Relaxed surfaces of C4Hf8S8Ag (P-3m1)

Miller indices refer to the conventional cell with roughly a = 6.9 Å, c = 9.2 Å. A slab's termination, or an adsorbate's site, needn't be the most stable one. Unless it was free, the lattice is the bulk crystal's, which may come from another functional.

A (0001) slab (2 Ag, 8 C, 16 Hf and 16 S atoms), relaxed in r2SCAN:
42
Lattice="6.8857 0 0 0 11.9264 0 0 0 24.4742" pbc="T T F"
Ag 0 11.92 7.812
S 0 2.019 9.365
S 3.443 1.978 9.388
S 1.724 4.973 9.385
S 5.162 4.973 9.385
S 0 7.96 9.385
S 3.443 7.951 9.39
S 1.753 10.913 9.37
S 5.132 10.913 9.37
Hf 0 4.001 10.92
Hf 3.443 3.973 10.921
Hf 1.722 6.957 10.912
Hf 5.164 6.957 10.912
Hf 0 9.933 10.942
Hf 1.731 1.002 10.951
Hf 5.154 1.002 10.951
Hf 3.443 9.916 10.953
C 0 0.002 12.22
C 3.443 0.004 12.23
C 1.721 2.982 12.237
C 5.164 2.982 12.237
C 0 5.96 12.244
C 1.721 8.945 12.237
C 5.164 8.945 12.237
C 3.443 5.961 12.254
Hf 1.711 4.961 13.523
Hf 5.174 4.961 13.523
Hf 0 7.974 13.521
Hf 3.443 7.956 13.532
Hf 0 1.99 13.553
Hf 3.443 1.963 13.554
Hf 1.721 10.933 13.562
Hf 5.165 10.933 13.562
S 1.719 0.99 15.089
S 5.167 0.99 15.089
S 3.443 3.944 15.109
S 0 3.985 15.087
S 1.69 6.977 15.104
S 5.196 6.977 15.104
S 0 9.939 15.085
S 3.443 9.93 15.089
Ag 3.443 5.97 16.662

A (0001) slab with F added as an adsorbate (2 Ag, 8 C, 1 F, 16 Hf and 16 S atoms), relaxed in r2SCAN with the first 25 atoms held:
43
Lattice="6.8857 0 0 0 11.9264 0 0 0 24.4742" pbc="T T F"
Ag 0 11.92 6.562
S 0 2.019 8.115
S 3.443 1.978 8.138
S 1.724 4.973 8.135
S 5.162 4.973 8.135
S 0 7.96 8.135
S 3.443 7.951 8.14
S 1.753 10.913 8.12
S 5.132 10.913 8.12
Hf 1.731 1.002 9.701
Hf 5.154 1.002 9.701
Hf 0 4.001 9.67
Hf 3.443 3.973 9.671
Hf 1.722 6.957 9.662
Hf 5.164 6.957 9.662
Hf 0 9.933 9.692
Hf 3.443 9.916 9.703
C 0 0.002 10.97
C 3.443 0.004 10.98
C 1.721 2.982 10.987
C 5.164 2.982 10.987
C 0 5.96 10.994
C 3.443 5.961 11.004
C 1.721 8.945 10.987
C 5.164 8.945 10.987
Hf 0.003 1.998 12.316
Hf 3.441 1.997 12.332
Hf 1.722 4.969 12.308
Hf 5.162 4.956 12.298
Hf 3.444 7.939 12.29
Hf 0.012 7.966 12.293
Hf 1.717 10.934 12.318
Hf 5.171 10.936 12.32
S 1.718 0.988 13.841
S 5.167 0.99 13.839
S 3.444 3.977 13.842
S 6.884 3.976 13.838
S 1.708 6.947 13.838
S 0 9.934 13.839
S 3.448 9.949 13.84
S 5.19 6.947 13.861
Ag 3.686 7.763 15.555
F 2.652 8.25 17.159
